Relaxed structures from a DFT study of tricarbonyl(1,3-cyclohexadiene)ruthenium adsorbed on diamond(100)-(2×1), with one H on each dimer atom

They can include metastable forms and reference structures, such as a clean host or a free molecule. Learned potentials proposed many of the starting structures, and made any amorphous part.

A slab (C137H40O3Ru), relaxed in r2SCAN+rVV10 with the first 64 atoms held:
181
Lattice="10.0616 0 0 0 10.0616 0 0 0 29" pbc="T T F"
H 0 0.053 5.001
H 2.515 0.054 5
H 5.031 0.055 5
H 7.546 0.054 5
H 0 2.539 5.028
H 2.516 2.54 5.028
H 5.031 2.541 5.029
H 7.546 2.54 5.028
H 0 5.085 5
H 2.516 5.085 5
H 5.031 5.085 5.001
H 7.546 5.085 5
H 0 7.57 5.028
H 2.517 7.57 5.029
H 5.031 7.57 5.028
H 7.545 7.57 5.029
C 0 0.473 6.012
C 2.515 0.473 6.011
C 5.031 0.474 6.012
C 7.546 0.473 6.011
C 0 2.096 6.029
C 2.515 2.097 6.029
C 5.031 2.097 6.03
C 7.546 2.097 6.029
C 0 5.504 6.012
C 2.515 5.504 6.012
C 5.031 5.504 6.012
C 7.546 5.504 6.012
C 0 7.127 6.03
C 2.516 7.127 6.03
C 5.031 7.127 6.029
C 7.546 7.127 6.03
C 1.258 0.11 6.818
C 3.773 0.11 6.818
C 6.288 0.11 6.818
C 8.804 0.11 6.818
C 1.258 2.446 6.843
C 3.773 2.446 6.844
C 6.289 2.446 6.844
C 8.804 2.446 6.843
C 1.258 5.141 6.818
C 3.773 5.141 6.819
C 6.288 5.141 6.819
C 8.804 5.141 6.818
C 1.258 7.477 6.843
C 3.774 7.477 6.843
C 6.288 7.477 6.843
C 8.804 7.477 6.843
C 1.258 3.808 7.638
C 3.773 3.808 7.638
C 6.289 3.808 7.638
C 8.804 3.808 7.638
C 1.258 8.839 7.638
C 3.773 8.839 7.638
C 6.288 8.839 7.638
C 8.804 8.839 7.638
C 1.258 1.258 7.823
C 3.773 1.258 7.823
C 6.288 1.258 7.823
C 8.804 1.258 7.823
C 1.258 6.289 7.823
C 3.773 6.289 7.824
C 6.288 6.289 7.824
C 8.804 6.289 7.823
C 0 3.809 8.563
C 2.515 3.809 8.564
C 5.031 3.809 8.563
C 7.546 3.809 8.563
C 0 8.839 8.563
C 2.515 8.839 8.563
C 5.03 8.839 8.563
C 7.546 8.839 8.563
C 0 1.261 8.675
C 2.515 1.261 8.675
C 5.03 1.261 8.675
C 7.546 1.261 8.674
C 0 6.292 8.675
C 2.515 6.292 8.675
C 5.031 6.292 8.676
C 7.546 6.292 8.675
C 0 2.556 9.456
C 2.515 2.556 9.457
C 5.03 2.556 9.456
C 7.546 2.556 9.456
C 0 7.587 9.457
C 2.515 7.587 9.457
C 5.031 7.587 9.457
C 7.546 7.587 9.457
C 0 0.008 9.568
C 2.515 0.008 9.569
C 5.03 0.008 9.568
C 7.546 0.008 9.568
C 0 5.039 9.569
C 2.515 5.039 9.569
C 5.031 5.039 9.569
C 7.546 5.039 9.569
C 1.258 2.558 10.308
C 3.773 2.558 10.308
C 6.288 2.558 10.307
C 8.804 2.558 10.307
C 1.258 7.589 10.309
C 3.773 7.589 10.309
C 6.288 7.589 10.308
C 8.804 7.589 10.308
C 1.258 0.009 10.494
C 3.773 0.009 10.494
C 6.288 0.008 10.493
C 8.804 0.008 10.493
C 1.258 5.04 10.495
C 3.773 5.04 10.495
C 6.288 5.04 10.495
C 8.804 5.04 10.494
C 1.258 1.371 11.288
C 3.772 1.371 11.289
C 6.288 1.37 11.286
C 8.805 1.371 11.286
C 1.258 3.707 11.313
C 3.773 3.706 11.314
C 6.288 3.707 11.313
C 8.804 3.706 11.313
C 1.258 6.402 11.29
C 3.773 6.402 11.29
C 6.289 6.402 11.29
C 8.804 6.402 11.289
C 1.258 8.738 11.313
C 3.773 8.738 11.314
C 6.288 8.738 11.313
C 8.804 8.738 11.313
C 0 1.721 12.101
C 2.515 1.72 12.103
C 5.031 1.719 12.101
C 7.546 1.719 12.096
C 0 3.344 12.12
C 2.515 3.343 12.12
C 5.031 3.343 12.12
C 7.546 3.343 12.119
C 0 6.752 12.103
C 2.515 6.753 12.104
C 5.031 6.752 12.104
C 7.547 6.752 12.103
C 0 8.375 12.12
C 2.515 8.376 12.121
C 5.031 8.375 12.12
C 7.546 8.374 12.119
H 0.003 1.28 13.104
H 2.514 1.279 13.103
H 5.031 1.272 13.102
H 7.543 1.266 13.09
H -0.001 3.762 13.132
H 2.515 3.762 13.132
H 5.03 3.765 13.131
H 7.549 3.765 13.13
H 2.516 6.312 13.106
H 5.032 6.313 13.107
H 7.546 6.313 13.105
H 10.061 6.312 13.106
H 0.002 8.794 13.132
H 2.515 8.796 13.131
H 5.032 8.797 13.131
H 7.543 8.794 13.132
H 6.582 2.197 14.833
H 8.414 0.424 14.879
O 3.285 0.205 15.358
O 6.511 7.14 15.426
C 4.349 0.08 15.77
C 7.959 0.794 15.791
C 6.942 1.778 15.765
C 6.345 8.208 15.811
Ru 6.093 9.962 16.535
C 6.339 2.057 17.035
H 5.453 2.684 17.015
C 8.227 0.232 17.081
H 8.883 9.429 17.1
C 8.323 1.147 18.284
H 9.313 1.617 18.292
C 7.219 2.214 18.257
H 7.655 3.22 18.252
C 5.569 9.458 18.295
H 8.261 0.55 19.195
H 6.602 2.154 19.155
O 5.306 9.21 19.382

A slab (C137H40O3Ru), relaxed in r2SCAN+rVV10 with the first 64 atoms held:
181
Lattice="10.0616 0 0 0 10.0616 0 0 0 29" pbc="T T F"
H 0 0.053 5.001
H 2.515 0.054 5
H 5.031 0.055 5
H 7.546 0.054 5
H 0 2.539 5.028
H 2.516 2.54 5.028
H 5.031 2.541 5.029
H 7.546 2.54 5.028
H 0 5.085 5
H 2.516 5.085 5
H 5.031 5.085 5.001
H 7.546 5.085 5
H 0 7.57 5.028
H 2.517 7.57 5.029
H 5.031 7.57 5.028
H 7.545 7.57 5.029
C 0 0.473 6.012
C 2.515 0.473 6.011
C 5.031 0.474 6.012
C 7.546 0.473 6.011
C 0 2.096 6.029
C 2.515 2.097 6.029
C 5.031 2.097 6.03
C 7.546 2.097 6.029
C 0 5.504 6.012
C 2.515 5.504 6.012
C 5.031 5.504 6.012
C 7.546 5.504 6.012
C 0 7.127 6.03
C 2.516 7.127 6.03
C 5.031 7.127 6.029
C 7.546 7.127 6.03
C 1.258 0.11 6.818
C 3.773 0.11 6.818
C 6.288 0.11 6.818
C 8.804 0.11 6.818
C 1.258 2.446 6.843
C 3.773 2.446 6.844
C 6.289 2.446 6.844
C 8.804 2.446 6.843
C 1.258 5.141 6.818
C 3.773 5.141 6.819
C 6.288 5.141 6.819
C 8.804 5.141 6.818
C 1.258 7.477 6.843
C 3.774 7.477 6.843
C 6.288 7.477 6.843
C 8.804 7.477 6.843
C 1.258 3.808 7.638
C 3.773 3.808 7.638
C 6.289 3.808 7.638
C 8.804 3.808 7.638
C 1.258 8.839 7.638
C 3.773 8.839 7.638
C 6.288 8.839 7.638
C 8.804 8.839 7.638
C 1.258 1.258 7.823
C 3.773 1.258 7.823
C 6.288 1.258 7.823
C 8.804 1.258 7.823
C 1.258 6.289 7.823
C 3.773 6.289 7.824
C 6.288 6.289 7.824
C 8.804 6.289 7.823
C 0 3.808 8.563
C 2.515 3.808 8.563
C 5.031 3.808 8.563
C 7.546 3.808 8.563
C 0 8.84 8.563
C 2.515 8.839 8.563
C 5.031 8.84 8.563
C 7.546 8.839 8.563
C 0 1.261 8.675
C 2.515 1.261 8.675
C 5.031 1.261 8.675
C 7.546 1.261 8.675
C 0 6.292 8.675
C 2.515 6.292 8.675
C 5.03 6.292 8.675
C 7.546 6.292 8.675
C 0 2.556 9.457
C 2.515 2.556 9.457
C 5.031 2.556 9.457
C 7.546 2.556 9.457
C 0 7.587 9.456
C 2.515 7.587 9.457
C 5.03 7.587 9.457
C 7.546 7.587 9.456
C 0 0.008 9.569
C 2.515 0.008 9.569
C 5.031 0.008 9.569
C 7.546 0.008 9.569
C 0 5.039 9.569
C 2.515 5.039 9.569
C 5.031 5.039 9.569
C 7.546 5.039 9.568
C 1.258 2.558 10.308
C 3.773 2.558 10.308
C 6.289 2.558 10.308
C 8.804 2.558 10.308
C 1.257 7.589 10.308
C 3.772 7.589 10.308
C 6.289 7.589 10.307
C 8.804 7.589 10.308
C 1.258 0.009 10.494
C 3.773 0.009 10.494
C 6.288 0.009 10.494
C 8.804 0.009 10.494
C 1.258 5.039 10.494
C 3.773 5.039 10.494
C 6.289 5.039 10.493
C 8.804 5.039 10.494
C 1.258 1.371 11.289
C 3.773 1.371 11.289
C 6.289 1.371 11.288
C 8.804 1.371 11.289
C 1.258 3.706 11.314
C 3.773 3.706 11.314
C 6.288 3.707 11.313
C 8.804 3.706 11.313
C 1.257 6.402 11.289
C 3.772 6.402 11.287
C 6.288 6.401 11.287
C 8.804 6.401 11.288
C 1.257 8.738 11.313
C 3.773 8.738 11.313
C 6.288 8.737 11.313
C 8.804 8.738 11.313
C 0 1.72 12.104
C 2.515 1.72 12.104
C 5.032 1.72 12.102
C 7.546 1.72 12.103
C 0 3.343 12.12
C 2.515 3.343 12.12
C 5.031 3.343 12.12
C 7.546 3.343 12.119
C 0 6.753 12.102
C 2.515 6.752 12.102
C 5.03 6.75 12.099
C 7.546 6.752 12.1
C 0 8.376 12.121
C 2.515 8.375 12.12
C 5.031 8.374 12.12
C 7.546 8.375 12.119
H 2.515 1.281 13.105
H 5.033 1.28 13.102
H 7.546 1.28 13.104
H 10.06 1.28 13.106
H 0 3.762 13.132
H 2.516 3.761 13.132
H 5.03 3.761 13.132
H 7.546 3.762 13.132
H 0 6.31 13.104
H 2.513 6.306 13.102
H 5.029 6.297 13.095
H 7.549 6.303 13.101
H 2.513 8.8 13.13
H 5.033 8.798 13.131
H 7.546 8.797 13.129
H 10.06 8.797 13.131
H 6.215 7.278 14.778
H 3.748 7.54 14.805
O 8.523 0.038 15.366
O 3.782 0.752 15.389
H 4.099 5.963 15.476
C 4.205 7.04 15.662
C 5.676 7.389 15.714
C 4.652 0.221 15.915
C 7.567 9.806 15.926
H 2.68 8.137 16.759
H 7.448 6.788 16.909
C 6.42 7.13 16.911
Ru 5.975 9.28 16.853
C 3.493 7.436 16.963
H 3.031 6.559 17.433
C 4.462 8.066 17.943
C 5.765 7.495 18.111
C 6.306 0.449 18.28
H 4.01 8.5 18.829
O 6.479 1.179 19.147
H 6.271 7.443 19.068

A slab (C137H40O3Ru), relaxed in r2SCAN+rVV10 with the first 64 atoms held:
181
Lattice="10.0616 0 0 0 10.0616 0 0 0 29" pbc="T T F"
H 0 0.053 5.001
H 2.515 0.054 5
H 5.031 0.055 5
H 7.546 0.054 5
H 0 2.539 5.028
H 2.516 2.54 5.028
H 5.031 2.541 5.029
H 7.546 2.54 5.028
H 0 5.085 5
H 2.516 5.085 5
H 5.031 5.085 5.001
H 7.546 5.085 5
H 0 7.57 5.028
H 2.517 7.57 5.029
H 5.031 7.57 5.028
H 7.545 7.57 5.029
C 0 0.473 6.012
C 2.515 0.473 6.011
C 5.031 0.474 6.012
C 7.546 0.473 6.011
C 0 2.096 6.029
C 2.515 2.097 6.029
C 5.031 2.097 6.03
C 7.546 2.097 6.029
C 0 5.504 6.012
C 2.515 5.504 6.012
C 5.031 5.504 6.012
C 7.546 5.504 6.012
C 0 7.127 6.03
C 2.516 7.127 6.03
C 5.031 7.127 6.029
C 7.546 7.127 6.03
C 1.258 0.11 6.818
C 3.773 0.11 6.818
C 6.288 0.11 6.818
C 8.804 0.11 6.818
C 1.258 2.446 6.843
C 3.773 2.446 6.844
C 6.289 2.446 6.844
C 8.804 2.446 6.843
C 1.258 5.141 6.818
C 3.773 5.141 6.819
C 6.288 5.141 6.819
C 8.804 5.141 6.818
C 1.258 7.477 6.843
C 3.774 7.477 6.843
C 6.288 7.477 6.843
C 8.804 7.477 6.843
C 1.258 3.808 7.638
C 3.773 3.808 7.638
C 6.289 3.808 7.638
C 8.804 3.808 7.638
C 1.258 8.839 7.638
C 3.773 8.839 7.638
C 6.288 8.839 7.638
C 8.804 8.839 7.638
C 1.258 1.258 7.823
C 3.773 1.258 7.823
C 6.288 1.258 7.823
C 8.804 1.258 7.823
C 1.258 6.289 7.823
C 3.773 6.289 7.824
C 6.288 6.289 7.824
C 8.804 6.289 7.823
C 0 3.808 8.563
C 2.515 3.808 8.563
C 5.031 3.808 8.563
C 7.546 3.808 8.563
C 0 8.84 8.563
C 2.515 8.839 8.563
C 5.031 8.839 8.563
C 7.546 8.84 8.563
C 0 1.261 8.675
C 2.515 1.261 8.675
C 5.031 1.261 8.675
C 7.546 1.261 8.675
C 0 6.292 8.675
C 2.515 6.292 8.675
C 5.031 6.292 8.675
C 7.546 6.292 8.675
C 0 2.556 9.457
C 2.515 2.556 9.457
C 5.031 2.556 9.457
C 7.546 2.555 9.457
C 0 7.587 9.456
C 2.515 7.587 9.457
C 5.031 7.587 9.457
C 7.546 7.587 9.456
C 0 0.008 9.569
C 2.515 0.008 9.569
C 5.031 0.008 9.569
C 7.546 0.009 9.569
C 0 5.039 9.569
C 2.515 5.039 9.569
C 5.031 5.039 9.569
C 7.546 5.039 9.568
C 1.258 2.558 10.308
C 3.773 2.558 10.309
C 6.289 2.558 10.309
C 8.804 2.558 10.308
C 1.258 7.589 10.308
C 3.773 7.589 10.308
C 6.289 7.589 10.307
C 8.804 7.589 10.307
C 1.258 0.009 10.494
C 3.773 0.009 10.494
C 6.289 0.009 10.494
C 8.804 0.009 10.494
C 1.258 5.039 10.494
C 3.773 5.039 10.495
C 6.289 5.039 10.494
C 8.804 5.039 10.494
C 1.257 1.371 11.29
C 3.773 1.371 11.29
C 6.289 1.371 11.29
C 8.804 1.371 11.29
C 1.257 3.707 11.313
C 3.773 3.707 11.314
C 6.289 3.707 11.314
C 8.804 3.707 11.313
C 1.257 6.402 11.288
C 3.773 6.401 11.289
C 6.29 6.402 11.287
C 8.804 6.402 11.288
C 1.257 8.738 11.313
C 3.773 8.738 11.313
C 6.289 8.738 11.312
C 8.804 8.738 11.313
C 0 1.721 12.104
C 2.515 1.721 12.104
C 5.031 1.721 12.103
C 7.547 1.721 12.103
C 0 3.344 12.121
C 2.514 3.344 12.12
C 5.031 3.344 12.12
C 7.547 3.344 12.12
C 0 6.752 12.102
C 2.514 6.752 12.102
C 5.032 6.751 12.1
C 7.547 6.752 12.102
C 0 8.374 12.12
C 2.515 8.375 12.119
C 5.032 8.375 12.117
C 7.547 8.375 12.119
H 0.002 1.28 13.105
H 2.512 1.28 13.106
H 5.031 1.281 13.106
H 7.548 1.281 13.105
H 0.001 3.764 13.131
H 2.51 3.762 13.132
H 5.033 3.763 13.132
H 7.548 3.764 13.132
H 2.506 6.31 13.105
H 5.039 6.305 13.099
H 7.547 6.31 13.104
H 10.06 6.308 13.101
H -0.001 8.796 13.129
H 2.513 8.798 13.129
H 5.036 8.8 13.128
H 7.547 8.795 13.131
H 3.919 7.532 14.704
H 3.646 5.067 14.823
O 1.12 9.914 15.345
O 0.37 5.187 15.425
H 5.24 5.436 15.441
C 4.169 5.552 15.65
C 3.825 7.026 15.659
C 0.929 6.05 15.934
C 1.424 8.957 15.899
H 3.096 4.071 16.829
Ru 1.964 7.375 16.832
C 4.118 7.81 16.821
H 4.463 8.836 16.774
C 3.803 4.889 16.986
H 4.69 4.442 17.45
C 3.199 5.895 17.944
C 3.78 7.201 18.053
C 0.766 7.727 18.281
H 2.785 5.477 18.856
H 3.858 7.74 18.989
O 0.057 7.906 19.163

A slab (C137H40O3Ru), relaxed in r2SCAN+rVV10 with the first 64 atoms held:
181
Lattice="10.0616 0 0 0 10.0616 0 0 0 29" pbc="T T F"
H 0 0.053 5.001
H 2.515 0.054 5
H 5.031 0.055 5
H 7.546 0.054 5
H 0 2.539 5.028
H 2.516 2.54 5.028
H 5.031 2.541 5.029
H 7.546 2.54 5.028
H 0 5.085 5
H 2.516 5.085 5
H 5.031 5.085 5.001
H 7.546 5.085 5
H 0 7.57 5.028
H 2.517 7.57 5.029
H 5.031 7.57 5.028
H 7.545 7.57 5.029
C 0 0.473 6.012
C 2.515 0.473 6.011
C 5.031 0.474 6.012
C 7.546 0.473 6.011
C 0 2.096 6.029
C 2.515 2.097 6.029
C 5.031 2.097 6.03
C 7.546 2.097 6.029
C 0 5.504 6.012
C 2.515 5.504 6.012
C 5.031 5.504 6.012
C 7.546 5.504 6.012
C 0 7.127 6.03
C 2.516 7.127 6.03
C 5.031 7.127 6.029
C 7.546 7.127 6.03
C 1.258 0.11 6.818
C 3.773 0.11 6.818
C 6.288 0.11 6.818
C 8.804 0.11 6.818
C 1.258 2.446 6.843
C 3.773 2.446 6.844
C 6.289 2.446 6.844
C 8.804 2.446 6.843
C 1.258 5.141 6.818
C 3.773 5.141 6.819
C 6.288 5.141 6.819
C 8.804 5.141 6.818
C 1.258 7.477 6.843
C 3.774 7.477 6.843
C 6.288 7.477 6.843
C 8.804 7.477 6.843
C 1.258 3.808 7.638
C 3.773 3.808 7.638
C 6.289 3.808 7.638
C 8.804 3.808 7.638
C 1.258 8.839 7.638
C 3.773 8.839 7.638
C 6.288 8.839 7.638
C 8.804 8.839 7.638
C 1.258 1.258 7.823
C 3.773 1.258 7.823
C 6.288 1.258 7.823
C 8.804 1.258 7.823
C 1.258 6.289 7.823
C 3.773 6.289 7.824
C 6.288 6.289 7.824
C 8.804 6.289 7.823
C 0 3.809 8.563
C 2.515 3.809 8.563
C 5.031 3.809 8.563
C 7.546 3.809 8.563
C 0 8.839 8.563
C 2.515 8.839 8.563
C 5.03 8.839 8.563
C 7.546 8.839 8.563
C 0 1.261 8.675
C 2.515 1.261 8.675
C 5.03 1.261 8.675
C 7.546 1.261 8.675
C 0 6.292 8.675
C 2.515 6.292 8.675
C 5.031 6.292 8.675
C 7.546 6.292 8.675
C 0 2.556 9.456
C 2.515 2.556 9.457
C 5.03 2.556 9.456
C 7.546 2.556 9.456
C 0 7.587 9.457
C 2.515 7.587 9.457
C 5.03 7.587 9.457
C 7.546 7.587 9.457
C 0 0.008 9.569
C 2.515 0.008 9.569
C 5.03 0.008 9.568
C 7.546 0.008 9.568
C 0 5.039 9.569
C 2.515 5.039 9.569
C 5.031 5.039 9.569
C 7.546 5.039 9.569
C 1.258 2.558 10.309
C 3.773 2.559 10.308
C 6.288 2.558 10.307
C 8.804 2.558 10.307
C 1.258 7.589 10.309
C 3.773 7.589 10.309
C 6.288 7.589 10.308
C 8.804 7.589 10.308
C 1.258 0.009 10.495
C 3.773 0.008 10.494
C 6.288 0.008 10.493
C 8.804 0.008 10.494
C 1.258 5.04 10.495
C 3.773 5.04 10.495
C 6.288 5.04 10.494
C 8.804 5.04 10.494
C 1.258 1.371 11.289
C 3.772 1.371 11.288
C 6.288 1.37 11.287
C 8.804 1.371 11.287
C 1.258 3.707 11.314
C 3.773 3.707 11.313
C 6.288 3.706 11.313
C 8.804 3.707 11.313
C 1.258 6.402 11.29
C 3.773 6.402 11.29
C 6.288 6.402 11.289
C 8.804 6.402 11.289
C 1.258 8.737 11.314
C 3.773 8.737 11.314
C 6.288 8.738 11.313
C 8.804 8.738 11.314
C 0 1.721 12.102
C 2.515 1.722 12.102
C 5.03 1.72 12.1
C 7.546 1.719 12.099
C 0 3.344 12.12
C 2.515 3.345 12.121
C 5.031 3.344 12.119
C 7.546 3.343 12.119
C 0 6.751 12.104
C 2.515 6.751 12.104
C 5.031 6.752 12.103
C 7.546 6.751 12.102
C 0 8.374 12.12
C 2.515 8.374 12.12
C 5.031 8.374 12.12
C 7.546 8.374 12.12
H 0 1.277 13.104
H 2.516 1.279 13.104
H 5.026 1.27 13.099
H 7.549 1.267 13.095
H 0 3.768 13.131
H 2.516 3.766 13.131
H 5.03 3.768 13.128
H 7.545 3.768 13.13
H -0.001 6.312 13.106
H 2.516 6.311 13.106
H 5.032 6.311 13.104
H 7.545 6.311 13.103
H -0.001 8.793 13.132
H 2.515 8.793 13.132
H 5.031 8.793 13.132
H 7.546 8.793 13.132
H 6.236 2.322 14.662
H 8.698 2.504 14.922
O 3.886 5.192 15.297
H 8.241 0.909 15.476
O 8.642 5.711 15.471
C 6.691 2.373 15.646
C 8.151 1.979 15.708
C 4.818 4.841 15.867
C 7.746 5.202 15.975
H 4.799 1.792 16.645
C 5.834 2.093 16.757
Ru 6.351 4.227 16.836
H 9.606 2.955 16.996
C 8.75 2.285 17.088
H 9.126 1.367 17.556
C 6.385 2.385 18.027
C 7.718 2.915 18
C 6.005 5.423 18.287
H 5.793 2.312 18.931
H 8.101 3.296 18.942
O 5.833 6.127 19.175
